ZrVBi (I4/mmm)

ZrVBi was modelled from ZrVSb (I4/mmm; itself a constructed crystal) by replacing Sb by Bi.

How was it computed?
r2SCAN: meta-GGA DFT (our DFT code), gave the structure
HSE06: hybrid DFT (our DFT code), relaxed for itself
PBEsol: plane-wave DFT (our DFT code), relaxed for itself

Computing times, on virtual CPUs of a shared Intel Xeon server
Method | k-points | One run
r2SCAN (our DFT code) | 9×9×9 | 1.8 min on 4 CPUs
PBEsol (our DFT code) | 9×9×9 | 3.3 min on 1 CPU
MGGAC (VASP) | 9×9×9 | not given
r2SCAN+D3(BJ)-ATM (our DFT code) | 9×9×9 | 76 s on 4 CPUs
HSE12s (our DFT code) | 7×7×7 | 2.6 min on 12 CPUs
HSE06 (our DFT code) | 7×7×7 | 1.8 min on 8 CPUs
PBEsol+DMFT (w2dynamics) | 8×8×8 | not given
One run is the wall time to compute the 6-atom cell from scratch, at fixed geometry with those k-points, plus any analysis of its bands, orbitals and charges, which differs between methods. DMFT's k-points and times are for primitive cells, which can have fewer atoms, and one run covers its bands and all the iterations of its loop.

r2SCAN tends to overstate a metal's moments. HSE06 tends to make a metal's bands too wide and its moments too large, so a GGA is often nearer to measurement. The density of states is a broadened average over interpolated bands, and can be 20% or more from the value at the Fermi level itself. Bulk ZrVBi was computed with parallel spins. At its relaxed geometry under PBEsol, the lower of two antiparallel starts ends within 15 meV per magnetic atom, so the true order is left open. That test may not hold for r2SCAN, which finds much larger moments.

What does the calculation predict?
Property | r2SCAN | HSE06 | PBEsol
Formation energy (eV/atom) | −0.208 | −0.332 | −0.132
Spin moment per atom (μB) | 0.25 | 0.24 | 0.17
Volume per atom (Å³) | 21.84 | 21.75 | 20.94
Bulk modulus (GPa) | n/a | n/a | 85
Density of states at E_F (states/eV per atom) | 0.46 | 0.24 | 0.77

It has no band gap in r2SCAN, and the states at the Fermi level are mainly V d and Zr d. It has none in HSE12s or HSE06 either. Dynamical mean-field theory (PBEsol+DMFT in w2dynamics; U = 4.9 eV and J = 0.64 eV on V d) describes the paramagnet at 600 K. Such results depend on U and J. The paramagnet is a metal whose quasiparticles are damped, so its mass enhancement is rough. It has a mass enhancement of 1.9 and unscreened d moments of up to 0.8 μB.

What is known of its stability?
At 0 K, r2SCAN finds no imaginary vibration at the zone centre, though the machine-learned potential SevenNet-l3i5 finds almost no stiffness against one strain.

Where are the atoms?
data_ZrVBi
_symmetry_space_group_name_H-M 'I4/mmm'
_symmetry_Int_Tables_number 139
_cell_length_a 4.362
_cell_length_b 4.362
_cell_length_c 13.772
_cell_angle_alpha 90
_cell_angle_beta 90
_cell_angle_gamma 90
loop_
_atom_site_label
_atom_site_fract_x
_atom_site_fract_y
_atom_site_fract_z
V1 0 0.5 0
Zr1 0 0 0.1302
Bi1 0 0 0.3602